Relaxed structures from a DFT study of a C dangling bond (backed by three C, a C on a Si site of the top layer) near the interface of SiO2 on the polar faces of 4H-SiC (model 4)

They can include metastable forms and reference structures, such as a clean host or a free molecule. Learned potentials proposed many of the starting structures, and made any amorphous part.

A reaction's end (C92FH8O62Si118, net moment 1 μB), relaxed in HSE06:
281
Lattice="11.0972 0 0 -0.4268 11.089 0 -0.2095 -0.4619 25.8273" pbc="T T T"
C 10.216 9.211 0.565
C 1.645 0.392 0.73
C 9.738 1.123 0.731
C 6.71 1.919 0.701
C 0.762 3.33 0.726
C 8.884 4.122 0.661
C 7.175 9.963 0.677
C 3.769 2.574 0.846
C 5.922 4.714 0.819
C 2.945 5.533 0.794
C -0.041 6.281 0.776
C 8.047 7.031 0.807
C 5.07 7.736 0.842
C 2.186 8.563 0.775
C 4.181 10.664 0.762
Si 6.318 0.151 1.266
Si 8.45 2.373 1.308
Si 1.682 6.791 1.321
Si 9.77 7.52 1.323
Si 0.805 9.745 1.324
Si 8.919 10.457 1.262
Si 3.349 0.84 1.391
Si 0.35 1.608 1.357
Si 2.478 3.817 1.369
Si 10.594 4.57 1.354
Si 7.626 5.304 1.389
Si 4.646 6.004 1.375
Si 6.771 8.24 1.392
Si 5.445 3.057 1.531
Si 3.842 8.97 1.532
C 6.351 0.128 3.202
C 0.363 1.598 3.244
C 8.471 2.35 3.22
C 10.603 4.558 3.245
C 1.663 6.791 3.231
C 9.765 7.524 3.228
C 0.795 9.724 3.225
C 8.912 10.46 3.187
C 3.355 0.846 3.277
C 2.49 3.812 3.266
C 7.625 5.294 3.275
C 4.657 6.016 3.275
C 6.777 8.258 3.274
C 5.478 3.06 3.362
C 3.81 8.986 3.363
Si 9.749 1.103 3.844
Si 1.642 0.361 3.872
Si 6.781 1.833 3.891
Si 3.759 2.573 3.917
Si 0.782 3.325 3.874
Si 8.904 4.061 3.879
Si 5.926 4.798 3.919
Si 2.932 5.542 3.87
Si -0.052 6.291 3.853
Si 8.062 7.025 3.879
Si 5.087 7.742 3.92
Si 2.075 8.499 3.891
Si 10.183 9.239 3.855
Si 7.203 9.986 3.852
Si 4.231 10.727 3.9
C 9.75 1.102 5.743
C -0.059 6.283 5.745
C 10.181 9.242 5.746
C 7.2 9.985 5.75
C 1.644 0.364 5.758
C 6.78 1.836 5.778
C 3.774 2.576 5.788
C 0.784 3.32 5.757
C 8.905 4.055 5.765
C 5.925 4.799 5.79
C 2.929 5.542 5.755
C 8.055 7.019 5.765
C 5.075 7.753 5.791
C 2.071 8.502 5.77
C 4.223 10.724 5.78
Si 8.054 0.609 6.404
Si 5.07 1.351 6.413
Si 2.064 2.094 6.394
Si 10.18 2.823 6.396
Si 7.205 3.562 6.411
Si 4.209 4.307 6.391
Si 1.218 5.047 6.375
Si 9.333 5.782 6.386
Si 6.348 6.523 6.41
Si 3.357 7.265 6.392
Si 0.362 8.008 6.386
Si 8.475 8.749 6.383
Si 5.499 9.487 6.406
Si 2.507 10.229 6.392
Si 10.604 10.966 6.381
C -0.064 -0.116 8.273
C 8.05 0.609 8.3
C 5.07 1.346 8.305
C 2.068 2.103 8.276
C 10.18 2.821 8.298
C 7.205 3.563 8.306
C 4.213 4.301 8.268
C 1.219 5.045 8.258
C 9.326 5.78 8.276
C 6.333 6.522 8.292
C 3.356 7.263 8.276
C 0.36 8.009 8.278
C 8.469 8.748 8.276
C 5.496 9.487 8.305
C 2.508 10.229 8.281
Si 1.65 0.381 8.883
Si 9.748 1.096 8.934
Si 6.775 1.841 8.936
Si 3.782 2.581 8.889
Si 0.788 3.334 8.909
Si 8.914 4.06 8.931
Si 5.912 4.792 8.906
Si 2.931 5.527 8.874
Si -0.06 6.269 8.881
Si 8.039 7.015 8.887
Si 5.057 7.762 8.917
Si 2.079 8.498 8.888
Si 10.175 9.252 8.888
Si 7.204 9.979 8.934
Si 4.211 10.71 8.934
C 2.935 5.513 10.739
C 1.653 0.392 10.751
C 9.738 1.092 10.838
C 6.774 1.842 10.833
C 3.785 2.574 10.759
C 0.785 3.341 10.804
C 8.918 4.064 10.835
C 5.905 4.786 10.789
C -0.055 6.267 10.752
C 8.031 7.013 10.755
C 5.051 7.765 10.811
C 2.079 8.493 10.763
C 10.178 9.256 10.763
C 7.203 9.982 10.836
C 4.208 10.704 10.843
Si 1.663 6.746 11.346
Si 9.757 7.511 11.316
Si 0.804 9.751 11.341
Si 3.355 0.876 11.419
Si 0.358 1.608 11.397
Si 5.466 3.06 11.432
Si 2.515 3.79 11.4
Si 7.607 5.287 11.409
Si 4.62 6.026 11.389
Si 6.771 8.252 11.423
Si 6.347 0.121 11.475
Si 8.476 2.347 11.484
Si 10.623 4.582 11.491
Si 3.755 8.976 11.478
Si 8.909 10.446 11.511
C 9.751 7.507 13.13
C 0.337 1.613 13.248
C 1.705 6.685 13.186
C 0.849 9.798 13.175
C 2.655 3.642 13.32
C 7.565 5.27 13.29
C 4.599 6.03 13.259
C 6.777 8.245 13.312
C 6.343 0.125 13.379
C 3.395 1.058 13.364
C 8.45 2.363 13.403
C 5.275 3.002 13.369
C 10.659 4.605 13.492
C 3.73 8.982 13.456
C 8.917 10.412 13.533
C 3.773 2.572 13.595
Si 1.642 0.418 13.847
Si 8.1 7.012 13.809
Si 5.806 4.773 13.889
Si 2.939 5.448 13.876
Si 0.005 6.478 13.919
Si 5.088 7.708 13.921
Si 1.897 8.422 13.91
Si 10.352 9.103 13.921
Si 9.767 1.112 13.987
Si 6.719 1.866 14.012
Si 0.867 3.27 13.958
Si 8.867 4.115 14.014
Si 7.133 9.937 14.05
Si 4.184 10.765 13.955
C 0.382 8.015 15.127
O 8.441 6.983 15.417
O 1.397 0.375 15.478
O 5.658 4.907 15.513
O 2.813 5.427 15.504
O 5.369 7.507 15.533
O 10.021 1.229 15.613
O 6.92 1.928 15.639
O 0.878 2.989 15.591
O 8.616 4.362 15.637
O 4.228 10.694 15.621
O 6.74 9.865 15.676
Si 0.441 1.518 16.162
H 0.386 8.074 16.208
H 3.684 0.714 16.464
Si 8.46 5.756 16.48
Si 5.609 6.211 16.492
Si 5.451 10.219 16.619
F 3.323 1.418 16.969
Si 2.903 5.488 17.115
Si 6.745 1.864 17.244
O 7.046 6.037 17.276
O 9.783 5.762 17.395
O 4.302 6.281 17.449
O 1.446 6.091 17.525
O 6.232 0.377 17.562
O 5.611 2.927 17.632
O 0.492 1.444 17.746
O 4.85 9.213 17.756
O 3.22 4.129 17.926
O 8.051 1.985 18.21
Si -0.018 6.217 18.228
O -0.332 7.776 18.563
Si 4.497 3.452 18.669
Si 0.239 0.882 19.227
O 10.507 10.388 19.158
Si 4.582 9.621 19.321
O 3.959 -0.254 19.493
O 0.045 5.256 19.549
O 3.814 2.322 19.551
Si -0.011 8.956 19.619
O 5.397 4.355 19.701
O 10.12 1.769 19.846
Si 8.502 1.959 19.783
O 1.588 9.014 19.763
O 5.981 9.96 19.994
O 1.609 0.971 20.084
Si 3.225 0.997 20.195
O 2.246 6.473 20.236
O 4.026 8.363 20.183
O 7.912 3.368 20.37
Si 2.529 8.023 20.624
O 7.937 0.756 20.729
Si 1.079 5.463 20.758
Si 6.444 3.899 20.858
O 8.269 9.289 20.958
O 10.579 8.483 21.083
Si 7.064 10.338 21.089
O 1.792 4.162 21.409
O 5.813 2.614 21.604
O 8.58 6.761 21.744
O 3.642 1.096 21.773
Si 9.165 8.266 21.809
O 6.569 5.14 21.883
O 0.388 6.185 22.031
O 2.149 8.208 22.204
Si 4.574 2.181 22.519
O 6.535 10.06 22.601
Si 7.497 6.111 22.763
O 3.788 3.532 22.94
Si 2.436 4.373 22.899
Si 1.385 7.025 23.023
O 2.598 5.95 23.305
O 6.638 7.379 23.388
O 9.203 8.571 23.413
Si 6.242 8.944 23.743
O 5.201 1.572 23.894
O 8.238 5.182 23.909
O 4.638 9.031 23.976
O 0.979 1.426 24.134
O 7.657 2.557 24.073
O 10.122 3.266 24.114
O 1.483 3.911 24.092
O -0.01 10.059 24.095
O 2.971 -0.343 24.171
O 0.34 7.47 24.178
Si 10.385 8.68 24.525
Si 8.653 3.74 24.596
Si 1.474 0.006 24.702
Si 0.472 2.847 24.706
Si 6.27 2.289 24.876
Si 3.465 9.625 24.9
O 7.031 9.46 25.064
O 5.747 3.843 25.247
O 2.453 8.334 25.233
H 9.537 0.675 25.46
H 2.767 5.08 25.531
H -0.251 5.807 25.51
H 7.799 6.561 25.544
H 3.629 2.121 25.581
H 4.798 7.284 25.578

A reaction's end (C92FH8O62Si118, net moment 1 μB), relaxed in HSE06:
281
Lattice="11.0972 0 0 -0.4268 11.089 0 -0.2095 -0.4619 25.8273" pbc="T T T"
C 10.216 9.212 0.564
C 1.645 0.392 0.729
C 9.738 1.123 0.731
C 6.71 1.918 0.7
C 0.762 3.33 0.725
C 8.884 4.123 0.659
C 7.176 9.961 0.677
C 3.77 2.574 0.845
C 5.923 4.714 0.819
C 2.946 5.534 0.794
C -0.041 6.281 0.776
C 8.047 7.03 0.805
C 5.07 7.736 0.842
C 2.186 8.563 0.774
C 4.181 10.664 0.761
Si 6.318 0.15 1.266
Si 8.45 2.373 1.308
Si 1.682 6.791 1.321
Si 9.771 7.52 1.323
Si 0.805 9.745 1.323
Si 8.919 10.457 1.263
Si 3.349 0.84 1.391
Si 0.35 1.608 1.357
Si 2.479 3.817 1.369
Si 10.594 4.57 1.353
Si 7.627 5.304 1.389
Si 4.646 6.004 1.376
Si 6.771 8.24 1.393
Si 5.446 3.057 1.531
Si 3.842 8.97 1.532
C 6.353 0.128 3.202
C 0.365 1.598 3.244
C 8.472 2.35 3.219
C 10.604 4.558 3.245
C 1.664 6.791 3.231
C 9.766 7.524 3.228
C 0.796 9.724 3.225
C 8.913 10.46 3.187
C 3.356 0.845 3.277
C 2.491 3.812 3.266
C 7.626 5.294 3.275
C 4.658 6.016 3.275
C 6.778 8.257 3.275
C 5.479 3.059 3.362
C 3.811 8.986 3.362
Si 9.75 1.103 3.844
Si 1.643 0.361 3.872
Si 6.783 1.832 3.891
Si 3.76 2.573 3.917
Si 0.783 3.324 3.875
Si 8.905 4.061 3.88
Si 5.927 4.798 3.919
Si 2.934 5.542 3.871
Si -0.051 6.291 3.854
Si 8.064 7.025 3.879
Si 5.088 7.742 3.921
Si 2.077 8.499 3.891
Si 10.185 9.239 3.855
Si 7.204 9.986 3.853
Si 4.232 10.726 3.901
C 9.752 1.102 5.744
C -0.057 6.283 5.745
C 10.183 9.243 5.746
C 1.646 0.364 5.759
C 6.782 1.836 5.778
C 3.776 2.576 5.789
C 0.786 3.32 5.758
C 8.907 4.055 5.766
C 5.928 4.798 5.79
C 2.931 5.542 5.756
C 8.057 7.019 5.766
C 5.077 7.753 5.792
C 2.072 8.502 5.77
C 7.202 9.985 5.75
C 4.225 10.723 5.78
Si 8.057 0.609 6.405
Si 5.072 1.351 6.414
Si 2.066 2.094 6.395
Si 10.182 2.822 6.397
Si 7.207 3.562 6.411
Si 4.212 4.307 6.391
Si 1.22 5.046 6.375
Si 9.335 5.782 6.386
Si 6.35 6.522 6.411
Si 3.359 7.265 6.393
Si 0.363 8.008 6.386
Si 8.477 8.749 6.384
Si 5.502 9.487 6.407
Si 2.509 10.229 6.393
Si 10.607 10.966 6.383
C -0.061 -0.116 8.275
C 8.053 0.609 8.302
C 5.074 1.345 8.306
C 2.071 2.103 8.278
C 10.183 2.82 8.3
C 7.208 3.562 8.307
C 4.216 4.301 8.269
C 1.222 5.045 8.259
C 9.329 5.78 8.276
C 6.336 6.521 8.293
C 3.358 7.263 8.278
C 0.362 8.009 8.278
C 8.472 8.748 8.277
C 5.499 9.486 8.306
C 2.51 10.229 8.282
Si 1.654 0.38 8.887
Si 9.752 1.095 8.936
Si 6.779 1.841 8.939
Si 3.785 2.581 8.889
Si 0.791 3.334 8.913
Si 8.917 4.059 8.931
Si 5.916 4.791 8.908
Si 2.933 5.526 8.877
Si -0.058 6.27 8.881
Si 8.042 7.015 8.888
Si 5.06 7.761 8.917
Si 2.08 8.499 8.889
Si 10.178 9.252 8.89
Si 7.207 9.979 8.935
Si 4.214 10.71 8.936
C 2.937 5.51 10.743
C 1.66 0.393 10.756
C 9.743 1.091 10.841
C 6.778 1.843 10.835
C 3.789 2.574 10.758
C 0.791 3.341 10.809
C 8.922 4.064 10.834
C 5.908 4.784 10.79
C -0.053 6.268 10.751
C 8.034 7.013 10.755
C 5.055 7.763 10.809
C 2.08 8.494 10.763
C 10.182 9.257 10.766
C 7.207 9.981 10.836
C 4.211 10.704 10.843
Si 1.665 6.747 11.344
Si 9.76 7.512 11.317
Si 0.808 9.754 11.348
Si 3.364 0.879 11.421
Si 0.363 1.607 11.403
Si 5.468 3.058 11.432
Si 2.522 3.785 11.405
Si 7.612 5.287 11.408
Si 4.623 6.026 11.389
Si 6.773 8.252 11.426
Si 6.351 0.119 11.479
Si 8.482 2.346 11.486
Si 10.626 4.584 11.49
Si 3.757 8.973 11.476
Si 8.912 10.445 11.514
C 9.753 7.51 13.131
C 1.703 6.689 13.183
C 0.851 9.805 13.186
C 3.402 1.041 13.34
C 0.343 1.613 13.257
C 5.299 3.008 13.348
C 2.645 3.653 13.312
C 7.571 5.273 13.288
C 4.602 6.03 13.258
C 6.78 8.244 13.315
C 6.349 0.121 13.378
C 8.458 2.36 13.405
C 3.732 8.974 13.442
C 10.656 4.611 13.488
C 8.92 10.41 13.535
C 3.781 2.57 13.759
Si 8.103 7.014 13.809
Si 1.657 0.425 13.857
Si 5.815 4.778 13.883
Si 2.939 5.458 13.871
Si 0.006 6.481 13.918
Si 5.088 7.709 13.921
Si 1.902 8.424 13.91
Si 10.354 9.104 13.924
Si 9.772 1.106 13.989
Si 6.727 1.86 14.009
Si 0.856 3.279 13.957
Si 8.869 4.116 14.013
Si 4.19 10.75 13.963
Si 7.136 9.935 14.062
F 3.775 2.57 15.144
C 0.386 8.014 15.128
O 8.443 6.98 15.418
O 1.452 0.432 15.497
O 5.673 4.91 15.507
O 2.804 5.446 15.498
O 5.364 7.505 15.535
O 10.03 1.207 15.619
O 6.927 1.929 15.634
O 0.842 3.018 15.595
O 8.618 4.36 15.635
O 4.24 10.628 15.598
O 6.757 9.861 15.687
Si 0.441 1.536 16.161
H 0.393 8.07 16.209
Si 8.461 5.753 16.479
Si 5.612 6.208 16.491
Si 5.436 10.202 16.609
Si 2.899 5.486 17.107
H 3.241 1.009 17.222
Si 6.72 1.847 17.233
O 7.047 6.033 17.278
O 9.783 5.755 17.395
O 1.445 6.09 17.528
O 4.306 6.26 17.451
O 6.223 0.36 17.556
O 5.554 2.886 17.606
O 0.525 1.456 17.748
O 4.853 9.199 17.764
O 3.2 4.114 17.909
O 8.016 1.993 18.21
Si -0.02 6.214 18.228
O -0.338 7.771 18.561
Si 4.477 3.444 18.659
O 10.505 10.385 19.14
Si 0.234 0.879 19.221
Si 4.579 9.615 19.32
O 3.949 -0.264 19.509
O 3.778 2.3 19.513
O 0.043 5.252 19.549
Si -0.015 8.955 19.612
O 5.389 4.336 19.685
O 10.108 1.766 19.82
Si 8.489 1.958 19.774
O 1.584 9.01 19.758
O 5.969 9.969 20.003
O 1.593 0.959 20.098
Si 3.21 0.986 20.203
O 2.243 6.47 20.237
O 4.023 8.358 20.186
O 7.909 3.368 20.369
Si 2.525 8.021 20.622
O 7.937 0.757 20.73
Si 6.439 3.896 20.85
Si 1.075 5.462 20.758
O 8.261 9.287 20.954
O 10.573 8.488 21.078
Si 7.06 10.34 21.09
O 1.79 4.162 21.411
O 5.803 2.614 21.595
O 8.578 6.76 21.741
O 3.632 1.111 21.775
Si 9.16 8.267 21.805
O 6.562 5.143 21.869
O 0.383 6.185 22.03
O 2.142 8.21 22.201
Si 4.57 2.188 22.522
O 6.537 10.063 22.605
Si 7.492 6.11 22.755
O 3.79 3.541 22.942
Si 2.434 4.377 22.901
Si 1.38 7.027 23.021
O 2.593 5.954 23.305
O 6.634 7.378 23.383
O 9.201 8.572 23.409
Si 6.241 8.943 23.742
O 5.2 1.576 23.892
O 8.231 5.179 23.901
O 4.638 9.031 23.974
O 0.979 1.427 24.133
O 7.656 2.555 24.071
O 10.122 3.267 24.112
O 1.482 3.911 24.093
O -0.012 10.061 24.094
O 2.97 -0.344 24.169
O 0.337 7.472 24.177
Si 10.382 8.682 24.523
Si 8.651 3.739 24.593
Si 1.473 0.006 24.702
Si 0.471 2.847 24.706
Si 6.27 2.288 24.876
Si 3.465 9.625 24.9
O 7.032 9.454 25.064
O 5.749 3.843 25.247
O 2.452 8.335 25.233
H 9.538 0.675 25.46
H 2.768 5.081 25.531
H -0.25 5.808 25.509
H 7.799 6.561 25.543
H 3.63 2.121 25.581
H 4.798 7.284 25.577
